Relaxed structures from a DFT study of Mo on B's site in free-standing monolayer h-BN

They can include metastable forms and reference structures, such as a clean host or a free molecule. Learned potentials proposed many of the starting structures, and made any amorphous part.

A slab (B80MoN81, charge -2, net moment 3 μB), relaxed in HSE06:
162
Lattice="22.4557 0 0 -11.2278 19.4472 0 0 0 16" pbc="T T F"
N 0 10.082 6.85
B -1.248 10.802 6.844
B 1.248 10.802 6.845
N -1.248 12.244 6.826
N 1.248 12.244 6.827
B -2.497 12.965 6.844
B 0 12.965 6.825
B 2.497 12.965 6.846
N 0 14.406 6.828
B -1.249 15.127 6.845
B 1.249 15.127 6.847
B 9.979 0.001 6.93
B 12.477 0.001 6.93
N -3.742 7.922 6.933
N -1.247 7.921 6.923
N 1.247 7.921 6.923
N 3.742 7.922 6.935
N 16.219 7.922 6.95
B -4.99 8.641 6.926
B -2.495 8.64 6.904
B 0 8.639 6.897
B 2.495 8.64 6.905
B 4.99 8.641 6.927
N -4.99 10.083 6.898
N -2.495 10.083 6.862
N 2.495 10.083 6.863
N 4.991 10.083 6.901
N 14.97 10.085 6.949
B -6.239 10.805 6.925
B -3.744 10.803 6.872
B 3.744 10.803 6.874
B 6.239 10.805 6.928
N -6.238 12.245 6.932
N -3.743 12.245 6.861
N 3.744 12.245 6.864
N 6.239 12.245 6.935
B -4.993 12.967 6.903
B 4.993 12.967 6.907
N -4.991 14.406 6.922
N -2.496 14.406 6.85
N 2.496 14.406 6.852
N 4.991 14.406 6.926
B -3.746 15.127 6.897
B 3.746 15.127 6.9
N -3.744 16.567 6.924
N -1.248 16.567 6.865
N 1.248 16.567 6.866
N 3.744 16.567 6.927
B -2.498 17.288 6.906
B 0 17.288 6.876
B 2.498 17.288 6.908
N -2.496 18.727 6.936
N 0 18.727 6.903
N 2.496 18.727 6.938
B 7.481 0 7.003
B 14.975 0 7.005
N 7.482 1.44 7.029
N 9.979 1.44 6.954
N 12.477 1.44 6.955
N 14.974 1.44 7.03
B 8.728 2.16 6.992
B 11.228 2.161 6.958
B 13.728 2.16 6.993
N 8.731 3.6 6.998
N 11.228 3.601 6.97
N 13.725 3.6 6.998
B 7.481 4.319 7.025
B 9.979 4.321 6.979
B 12.477 4.321 6.979
B 14.975 4.319 7.025
N -2.495 5.763 7.047
N 2.496 5.763 7.047
N 4.988 5.759 7.027
N 7.484 5.761 6.996
N 9.98 5.762 6.977
N 12.476 5.762 6.977
N 14.972 5.761 6.996
N 17.468 5.759 7.027
B -3.74 6.479 7.001
B -1.246 6.478 7.008
B 1.247 6.478 7.008
B 3.741 6.479 7.002
B 6.235 6.479 6.99
B 8.731 6.481 6.978
B 11.228 6.482 6.974
B 13.724 6.481 6.978
B 16.221 6.479 6.989
N 6.237 7.922 6.952
N 8.732 7.923 6.968
N 11.228 7.923 6.975
N 13.723 7.923 6.966
B 7.485 8.643 6.955
B 9.98 8.645 6.977
B 12.475 8.645 6.976
B 14.971 8.643 6.953
N 7.486 10.085 6.951
N 9.981 10.085 6.995
N 12.475 10.085 6.994
B 8.734 10.808 6.989
B 11.228 10.809 7.022
B 13.721 10.808 6.987
N 8.734 12.248 7.027
N 13.722 12.248 7.024
B -7.487 12.968 6.999
B 7.487 12.968 7.002
N -7.485 14.404 7.045
N 7.485 14.404 7.049
B -6.241 15.129 7.007
B 6.241 15.129 7.011
B -4.995 17.288 7.009
B 4.995 17.288 7.012
N -4.989 18.727 7.048
B 6.229 2.158 7.108
B 16.227 2.158 7.11
N 6.236 3.6 7.084
N 16.22 3.6 7.085
B 4.983 4.315 7.107
B 17.473 4.315 7.108
N 0 5.763 7.061
N 11.228 12.247 7.082
B 9.982 12.974 7.106
B 12.474 12.974 7.105
N -6.237 16.565 7.06
N 6.237 16.565 7.064
N 4.989 18.727 7.051
N 4.988 1.44 7.214
N 17.468 1.44 7.217
N 3.741 3.599 7.214
N 18.715 3.599 7.215
B -2.492 4.321 7.182
B 0 4.321 7.222
B 2.493 4.321 7.182
N 9.981 14.407 7.214
N 12.474 14.407 7.212
B -8.732 15.128 7.18
B 8.732 15.128 7.183
B -7.486 17.286 7.221
B 7.486 17.286 7.225
B -6.239 19.445 7.182
B 6.24 19.445 7.185
B 3.73 2.153 7.339
B 18.726 2.153 7.341
N -1.253 3.615 7.295
N 1.253 3.615 7.294
B 11.228 15.14 7.339
N -8.723 16.554 7.293
N 8.723 16.554 7.297
N -7.47 18.724 7.294
N 7.47 18.724 7.298
N 2.502 1.444 7.581
N 19.954 1.444 7.583
B -1.24 2.192 7.615
B 1.241 2.192 7.614
N 11.228 16.558 7.581
B -9.95 17.277 7.614
B 9.95 17.277 7.616
B -8.709 19.425 7.615
B 8.71 19.425 7.617
N 0 1.597 7.955
N -9.844 18.648 7.955
N 9.845 18.648 7.957
Mo 0.001 0.001 9.175

A slab (B80MoN81, charge +2, net moment 1 μB), relaxed in rev-vdW-DF2:
162
Lattice="22.5838 0 0 -11.2919 19.5581 0 0 0 16" pbc="T T F"
N 11.292 3.623 7.041
B 10.039 4.348 7.047
B 12.545 4.348 7.044
N 10.038 5.795 7.037
N 12.546 5.795 7.033
B 8.785 6.52 7.05
B 11.292 6.519 7.032
B 13.798 6.52 7.043
N 8.784 7.968 7.048
N 11.292 7.968 7.041
N 13.8 7.968 7.041
B 15.053 8.691 7.049
N -5.02 10.14 7.047
N -2.51 10.14 7.043
N 0 10.139 7.046
N 2.51 10.14 7.049
B -3.766 10.865 7.044
B -1.256 10.866 7.036
B 1.256 10.866 7.039
N -1.255 12.314 7.028
N 1.255 12.314 7.031
B -2.51 13.038 7.044
B 0 13.039 7.029
B 2.51 13.038 7.048
N 0 14.488 7.035
B -1.254 15.212 7.049
B 1.254 15.212 7.049
B 10.04 0.003 7.071
B 12.543 0.003 7.069
N 10.037 1.45 7.066
N 12.546 1.45 7.063
B 8.787 2.177 7.097
B 11.292 2.176 7.052
B 13.797 2.177 7.091
N 8.783 3.623 7.08
N 13.801 3.623 7.073
B 7.534 4.35 7.11
B 15.05 4.35 7.101
N 7.529 5.795 7.079
N 15.054 5.795 7.069
N 17.563 5.794 7.141
B 6.279 6.521 7.094
B 16.305 6.521 7.083
B 18.81 6.528 7.142
N -3.767 7.969 7.082
N -1.256 7.967 7.113
N 1.256 7.967 7.116
N 3.767 7.969 7.091
N 6.275 7.967 7.065
N 16.309 7.967 7.054
B -2.513 8.695 7.075
B 0 8.696 7.089
B 2.513 8.695 7.081
B 5.023 8.694 7.066
B 7.531 8.691 7.058
B 10.038 8.69 7.055
B 12.546 8.69 7.052
B 17.561 8.694 7.056
N 5.02 10.14 7.056
N 7.53 10.14 7.074
N 10.038 10.14 7.092
N 12.546 10.14 7.089
N 15.054 10.14 7.066
B 3.766 10.865 7.051
B 6.275 10.861 7.076
B 8.784 10.86 7.109
B 11.292 10.858 7.124
B 13.8 10.86 7.104
B 16.309 10.861 7.068
N -6.274 12.311 7.103
N -3.765 12.314 7.053
N 3.765 12.314 7.058
N 6.274 12.311 7.11
B -5.018 13.034 7.095
B 5.018 13.034 7.1
N -5.02 14.487 7.138
N -2.511 14.488 7.061
N 2.511 14.488 7.062
N 5.02 14.486 7.141
B -3.761 15.21 7.11
B 3.761 15.21 7.111
N -3.764 16.662 7.138
N -1.255 16.662 7.059
N 1.255 16.662 7.059
N 3.764 16.662 7.137
B -2.505 17.387 7.097
B 0 17.387 7.055
B 2.505 17.387 7.095
N -2.507 18.835 7.103
N 0 18.835 7.057
N 2.507 18.835 7.1
B 7.541 0.004 7.165
B 15.043 0.004 7.16
N 7.529 1.451 7.16
N 15.055 1.451 7.153
B 6.285 2.18 7.232
B 16.299 2.18 7.224
N 6.276 3.623 7.189
N 16.308 3.623 7.179
B 5.031 4.353 7.227
B 17.553 4.353 7.217
N -2.516 5.803 7.222
N 2.516 5.803 7.228
N 5.021 5.794 7.152
B -1.261 6.531 7.2
B 1.261 6.531 7.204
B 3.774 6.528 7.151
N 8.784 12.312 7.174
N 11.292 12.311 7.208
N 13.799 12.312 7.17
B 7.525 13.025 7.175
B 10.037 13.024 7.249
B 12.546 13.025 7.248
B 15.059 13.025 7.171
B -6.266 15.201 7.23
B 6.266 15.201 7.231
B -5.006 17.384 7.228
B 5.005 17.384 7.225
N -5.008 18.835 7.248
N 5.008 18.835 7.243
N 18.814 3.624 7.349
N 0 5.8 7.274
N -7.524 14.478 7.254
N 7.524 14.478 7.256
N -6.268 16.658 7.303
N 6.268 16.658 7.301
B 5.055 0.006 7.374
B 17.529 0.006 7.369
N 5.024 1.452 7.364
N 17.56 1.452 7.357
N 3.77 3.625 7.357
B 0 4.38 7.44
B 2.533 4.375 7.359
B 20.051 4.375 7.353
N 10.038 14.481 7.381
N 12.546 14.481 7.38
B 8.77 15.177 7.385
B 13.814 15.177 7.385
B 3.787 2.187 7.47
B 18.796 2.187 7.463
N -1.27 3.655 7.511
N 1.27 3.655 7.514
B 11.292 15.185 7.489
N -8.762 16.631 7.539
N 8.762 16.631 7.538
B -7.499 17.368 7.465
B 7.499 17.368 7.463
N -7.492 18.831 7.533
N 7.492 18.831 7.528
N 2.52 1.456 7.724
N 20.063 1.456 7.719
N 11.292 16.649 7.738
B 2.611 0.005 7.788
B 19.972 0.005 7.784
B 1.308 2.261 7.778
B 21.275 2.261 7.775
B 9.989 17.296 7.795
B 12.594 17.296 7.796
N -0.001 1.654 8.141
N -9.862 18.735 8.153
N 9.861 18.735 8.151
Mo -0.001 0.006 8.972

A slab (B80MoN81, charge +1, net moment 2 μB), relaxed in rev-vdW-DF2:
162
Lattice="22.5838 0 0 -11.2919 19.5581 0 0 0 16" pbc="T T F"
B -5.021 8.694 7.05
B 7.529 8.689 7.047
B 15.055 8.689 7.047
N -5.019 10.141 7.031
N -2.51 10.144 7.033
N 0 10.145 7.037
N 2.51 10.144 7.033
N 5.019 10.141 7.031
N 7.529 10.138 7.041
N 15.055 10.138 7.041
B -3.765 10.867 7.026
B -1.255 10.869 7.027
B 1.255 10.869 7.027
B 3.765 10.867 7.026
B 6.274 10.861 7.036
B 16.31 10.861 7.036
N -6.273 12.311 7.048
N -3.765 12.316 7.024
N -1.255 12.318 7.018
N 1.255 12.318 7.018
N 3.765 12.316 7.024
N 6.273 12.311 7.048
B -5.019 13.037 7.044
B -2.51 13.041 7.023
B 0 13.042 7.018
B 2.51 13.041 7.023
B 5.019 13.037 7.043
N -2.511 14.491 7.034
N 0 14.491 7.024
N 2.511 14.491 7.033
B -1.255 15.215 7.035
B 1.255 15.215 7.034
B 7.531 0.004 7.139
B 10.038 0.003 7.084
B 12.546 0.003 7.084
B 15.053 0.004 7.138
N 7.523 1.451 7.148
N 10.036 1.45 7.092
N 12.548 1.45 7.091
N 15.061 1.451 7.147
B 8.782 2.175 7.112
B 11.292 2.174 7.086
B 13.801 2.175 7.111
N 8.781 3.622 7.104
N 11.292 3.621 7.081
N 13.803 3.622 7.103
B 7.529 4.347 7.121
B 10.038 4.346 7.082
B 12.546 4.346 7.081
B 15.054 4.347 7.12
N 5.018 5.795 7.136
N 7.527 5.793 7.092
N 10.037 5.793 7.068
N 12.547 5.793 7.068
N 15.056 5.793 7.091
N 17.565 5.795 7.135
B -3.769 6.527 7.126
B 3.769 6.527 7.127
B 6.275 6.519 7.092
B 8.784 6.517 7.068
B 11.292 6.516 7.06
B 13.8 6.517 7.068
B 16.308 6.519 7.091
N -3.765 7.971 7.072
N -1.255 7.973 7.091
N 1.255 7.973 7.092
N 3.765 7.971 7.072
N 6.274 7.966 7.058
N 8.783 7.965 7.052
N 11.292 7.965 7.052
N 13.801 7.965 7.052
N 16.31 7.966 7.057
B -2.512 8.698 7.062
B 0 8.699 7.071
B 2.512 8.698 7.062
B 5.021 8.694 7.051
B 10.038 8.687 7.051
B 12.546 8.687 7.05
N 10.038 10.137 7.059
N 12.546 10.137 7.059
B 8.783 10.858 7.062
B 11.292 10.856 7.08
B 13.801 10.858 7.062
N 8.784 12.31 7.1
N 11.292 12.308 7.138
N 13.8 12.31 7.1
B 7.526 13.027 7.096
B 15.058 13.027 7.096
N -5.021 14.488 7.07
N 5.021 14.488 7.07
B -6.271 15.205 7.139
B -3.764 15.213 7.061
B 3.764 15.213 7.061
B 6.271 15.206 7.139
N -3.767 16.664 7.088
N -1.256 16.664 7.051
N 1.256 16.664 7.051
N 3.767 16.664 7.087
B -2.509 17.388 7.075
B 0 17.388 7.056
B 2.509 17.388 7.075
N -2.511 18.837 7.094
N 0 18.836 7.071
N 2.511 18.837 7.093
B 6.273 2.178 7.205
B 16.31 2.178 7.204
N 6.271 3.622 7.178
N 16.313 3.622 7.177
B 5.022 4.35 7.204
B 17.562 4.35 7.203
N -2.513 5.805 7.188
N 0 5.808 7.236
N 2.513 5.805 7.188
B -1.258 6.532 7.169
B 1.258 6.532 7.169
B 10.038 13.024 7.171
B 12.546 13.024 7.171
N -7.525 14.477 7.157
N 7.525 14.477 7.157
N -6.274 16.66 7.201
N 6.274 16.66 7.2
B -5.015 17.386 7.154
B 5.015 17.386 7.153
N -5.02 18.836 7.185
N 5.02 18.836 7.184
B 5.033 0.005 7.294
B 17.551 0.005 7.294
N 5.012 1.452 7.306
N 17.572 1.452 7.305
N 3.763 3.625 7.316
N 18.821 3.625 7.316
B -2.522 4.371 7.314
B 2.522 4.371 7.314
N 10.038 14.476 7.294
N 12.546 14.476 7.294
B 8.772 15.18 7.285
B 13.812 15.18 7.285
B -7.514 17.373 7.35
B 7.514 17.373 7.349
B 3.767 2.184 7.416
B 18.817 2.184 7.415
B 0 4.381 7.404
B 11.292 15.182 7.41
N -8.765 16.626 7.429
N 8.765 16.626 7.429
N -7.517 18.833 7.411
N 7.517 18.833 7.411
N -1.265 3.659 7.473
N 1.265 3.659 7.473
B 2.565 0.006 7.654
B 20.019 0.006 7.654
N 2.504 1.46 7.654
N 20.079 1.46 7.654
N 11.292 16.637 7.666
B 9.992 17.302 7.7
B 12.592 17.302 7.7
B -1.28 2.257 7.764
B 1.28 2.257 7.764
N -9.899 18.734 7.988
N 9.899 18.734 7.987
N 0 1.672 8.179
Mo 11.292 19.503 8.982

A slab (B80MoN81, net moment 3 μB), relaxed in rev-vdW-DF2:
162
Lattice="22.5838 0 0 -11.2919 19.5581 0 0 0 16" pbc="T T F"
N -2.51 10.141 6.94
N 0 10.141 6.931
N 2.51 10.141 6.938
B -3.764 10.865 6.946
B -1.255 10.865 6.923
B 1.255 10.865 6.923
B 3.765 10.865 6.944
N -3.765 12.314 6.94
N -1.255 12.314 6.909
N 1.255 12.314 6.909
N 3.765 12.314 6.938
B -2.51 13.039 6.924
B 0 13.039 6.906
B 2.51 13.039 6.923
N -2.51 14.488 6.932
N 0 14.488 6.909
N 2.51 14.488 6.931
B -1.255 15.212 6.924
B 1.255 15.212 6.923
N -1.255 16.661 6.94
N 1.255 16.661 6.939
B 0 17.386 6.945
B 10.037 0.001 6.987
B 12.546 0.001 6.988
N 10.036 1.449 7.005
N 12.547 1.45 7.005
B 8.781 2.173 7.04
B 11.292 2.173 7.005
B 13.803 2.173 7.041
N 8.782 3.622 7.042
N 11.292 3.622 7.014
N 13.802 3.622 7.043
B 10.037 4.346 7.022
B 12.547 4.346 7.023
N 7.528 5.794 7.042
N 10.037 5.795 7.018
N 12.547 5.795 7.019
N 15.056 5.794 7.044
B 6.273 6.518 7.04
B 8.782 6.519 7.022
B 11.292 6.519 7.016
B 13.802 6.519 7.023
B 16.311 6.518 7.042
N -3.765 7.968 7.001
N -1.255 7.968 7
N 1.255 7.968 6.999
N 3.765 7.968 6.999
N 6.273 7.967 7.005
N 8.783 7.968 7.013
N 11.292 7.968 7.019
N 13.801 7.968 7.015
N 16.31 7.967 7.007
B -5.019 8.692 6.989
B -2.51 8.692 6.977
B 0 8.692 6.974
B 2.51 8.692 6.976
B 5.019 8.692 6.987
B 7.528 8.692 7.005
B 10.037 8.693 7.022
B 12.547 8.693 7.023
B 15.056 8.692 7.007
N -5.019 10.141 6.967
N 5.019 10.141 6.965
N 7.529 10.142 7.005
N 10.038 10.142 7.042
N 12.546 10.142 7.042
N 15.055 10.142 7.007
B -6.274 10.865 6.989
B 6.274 10.865 6.987
B 8.784 10.867 7.039
B 13.8 10.867 7.041
N -6.274 12.314 7.001
N 6.274 12.314 6.999
B -5.019 13.039 6.977
B 5.019 13.039 6.975
N -5.019 14.487 7
N 5.019 14.487 6.999
B -3.764 15.212 6.975
B 3.764 15.212 6.973
N -3.764 16.661 7
N 3.764 16.661 6.999
B -2.509 17.386 6.977
B 2.509 17.386 6.976
N -2.509 18.835 7
N 0 18.835 6.966
N 2.509 18.835 7
B 7.53 0.001 7.063
B 15.054 0.001 7.063
N 7.526 1.449 7.082
N 15.058 1.449 7.083
N 6.273 3.622 7.133
N 16.311 3.622 7.134
B 7.527 4.346 7.069
B 15.057 4.346 7.071
N -2.512 5.799 7.117
N 0 5.799 7.142
N 2.512 5.799 7.116
N 5.018 5.793 7.082
N 17.566 5.793 7.084
B -3.765 6.521 7.064
B -1.255 6.521 7.083
B 1.256 6.521 7.083
B 3.766 6.521 7.063
B 11.292 10.867 7.069
N 8.784 12.316 7.081
N 11.292 12.315 7.132
N 13.8 12.316 7.082
B -7.527 13.037 7.063
B 7.528 13.037 7.061
N -7.526 14.483 7.117
N 7.526 14.483 7.115
B -6.272 15.21 7.083
B 6.272 15.21 7.082
N -6.269 16.658 7.143
N 6.27 16.659 7.142
B -5.017 17.385 7.083
B 5.017 17.385 7.083
N -5.014 18.834 7.117
N 5.014 18.834 7.117
B 6.271 2.173 7.159
B 16.313 2.173 7.161
B 5.017 4.344 7.159
B 17.567 4.344 7.161
B 10.039 13.041 7.158
B 12.545 13.041 7.159
B 8.776 15.201 7.249
B 5.031 0 7.251
B 17.553 0 7.251
N 5.018 1.45 7.275
N 17.566 1.45 7.276
N 3.765 3.621 7.275
N 18.819 3.621 7.276
B -2.515 4.357 7.252
B 0 4.36 7.309
B 2.515 4.357 7.251
N 10.038 14.487 7.273
N 12.546 14.487 7.274
B -8.776 15.201 7.251
B -7.516 17.378 7.308
B 7.516 17.378 7.308
B 3.762 2.172 7.397
B 18.822 2.172 7.398
N -1.265 3.647 7.386
N 1.265 3.647 7.385
B 11.292 15.214 7.396
N -8.766 16.64 7.384
N 8.766 16.64 7.384
N -7.501 18.83 7.385
N 7.501 18.83 7.385
N 2.517 1.453 7.654
N 20.067 1.453 7.654
B -1.269 2.231 7.702
B 1.269 2.231 7.702
N 11.292 16.652 7.653
B -9.994 17.344 7.701
B 9.994 17.344 7.701
B -8.725 19.541 7.701
B 8.726 19.541 7.702
N 0 1.649 8.064
N -9.864 18.734 8.063
N 9.864 18.734 8.063
Mo 0 0 9.094

A slab (B80MoN81, charge -1, net moment 4 μB), relaxed in rev-vdW-DF2:
162
Lattice="22.5838 0 0 -11.2919 19.5581 0 0 0 16" pbc="T T F"
B 10.036 -0.001 6.95
B 12.548 -0.001 6.949
N -1.255 7.968 6.941
N 1.254 7.968 6.942
B -5.017 8.692 6.948
B -2.508 8.69 6.926
B 0 8.69 6.919
B 2.508 8.69 6.928
B 5.017 8.692 6.95
N -5.019 10.141 6.925
N -2.509 10.141 6.893
N 0 10.141 6.882
N 2.509 10.141 6.894
N 5.018 10.141 6.926
B -6.273 10.867 6.948
B -3.764 10.866 6.902
B -1.255 10.865 6.877
B 1.255 10.865 6.877
B 3.764 10.866 6.903
B 6.273 10.867 6.949
N -3.764 12.315 6.893
N -1.255 12.314 6.863
N 1.255 12.314 6.862
N 3.764 12.315 6.893
B -5.02 13.041 6.926
B -2.51 13.039 6.877
B 0 13.039 6.86
B 2.51 13.039 6.877
B 5.02 13.041 6.927
N -5.019 14.488 6.941
N -2.51 14.488 6.882
N 0 14.488 6.863
N 2.51 14.488 6.881
N 5.019 14.488 6.941
B -3.766 15.213 6.919
B -1.256 15.212 6.877
B 1.255 15.212 6.877
B 3.766 15.213 6.919
N -3.765 16.661 6.942
N -1.255 16.661 6.894
N 1.255 16.661 6.893
N 3.764 16.661 6.941
B -2.512 17.385 6.928
B 0 17.385 6.903
B 2.512 17.385 6.927
N 0 18.834 6.927
B 7.524 -0.001 7.011
B 15.06 -0.001 7.011
N 7.525 1.448 7.035
N 10.036 1.448 6.972
N 12.547 1.448 6.971
N 15.059 1.448 7.034
B 8.778 2.171 7.005
B 11.292 2.172 6.976
B 13.806 2.171 7.004
N 8.781 3.621 7.012
N 11.292 3.621 6.988
N 13.802 3.621 7.011
B 7.523 4.343 7.036
B 10.035 4.345 6.997
B 12.548 4.345 6.997
B 15.061 4.343 7.034
N -2.51 5.796 7.05
N 5.017 5.793 7.035
N 7.527 5.794 7.012
N 10.037 5.795 6.994
N 12.547 5.795 6.995
N 15.057 5.794 7.01
N 17.567 5.793 7.033
B -3.761 6.517 7.01
B -1.253 6.516 7.015
B 1.253 6.516 7.016
B 3.761 6.517 7.012
B 6.269 6.516 7.005
B 8.78 6.519 6.997
B 11.292 6.519 6.993
B 13.803 6.519 6.997
B 16.314 6.516 7.003
N -3.764 7.968 6.952
N 3.764 7.968 6.954
N 6.272 7.967 6.972
N 8.782 7.968 6.988
N 11.292 7.969 6.995
N 13.802 7.968 6.988
N 16.311 7.967 6.97
B 7.527 8.693 6.976
B 10.037 8.695 6.997
B 12.547 8.695 6.997
B 15.057 8.693 6.975
N 7.528 10.142 6.971
N 10.037 10.143 7.011
N 12.546 10.143 7.011
N 15.056 10.142 6.97
B 8.783 10.871 7.004
B 11.292 10.871 7.034
B 13.801 10.871 7.004
N -6.273 12.315 6.952
N 6.273 12.315 6.953
N 8.783 12.317 7.034
N 13.8 12.317 7.034
B -7.529 13.043 7.01
B 7.529 13.043 7.01
B -6.276 15.215 7.016
B 6.276 15.215 7.016
B -5.023 17.386 7.016
B 5.022 17.386 7.016
N -2.51 18.834 6.954
N 2.51 18.834 6.953
B 6.264 2.17 7.107
B 16.319 2.17 7.106
N 6.272 3.621 7.087
N 16.312 3.621 7.085
B 5.011 4.34 7.107
B 17.573 4.34 7.105
N 0 5.797 7.063
N 2.51 5.796 7.051
N 11.292 12.316 7.086
B 10.039 13.048 7.106
B 12.545 13.048 7.106
N -7.527 14.486 7.051
N 7.527 14.486 7.051
N -6.272 16.66 7.064
N 6.272 16.66 7.065
N -5.017 18.833 7.051
N 5.017 18.833 7.051
N 5.017 1.449 7.204
N 17.567 1.449 7.205
N 3.763 3.62 7.204
N 18.821 3.62 7.204
B -2.507 4.346 7.176
B 0 4.346 7.215
B 2.506 4.346 7.176
N 10.038 14.489 7.205
N 12.546 14.489 7.205
B -8.782 15.214 7.177
B 8.781 15.214 7.177
B -7.528 17.385 7.217
B 7.528 17.385 7.218
B -6.275 19.556 7.176
B 6.275 19.556 7.177
B 3.752 2.166 7.323
B 18.832 2.166 7.325
N -1.26 3.636 7.285
N 1.26 3.636 7.284
B 11.292 15.226 7.326
N -8.773 16.649 7.286
N 8.773 16.649 7.287
N -7.513 18.831 7.285
N 7.513 18.831 7.287
N 2.517 1.453 7.555
N 20.067 1.453 7.557
B -1.25 2.202 7.588
B 1.25 2.201 7.586
N 11.292 16.652 7.559
B -10.01 17.375 7.589
B 10.01 17.375 7.59
B -8.761 19.54 7.587
B 8.76 19.54 7.589
N 0 1.599 7.917
N -9.907 18.759 7.919
N 9.907 18.758 7.92
Mo 0 0.001 9.14
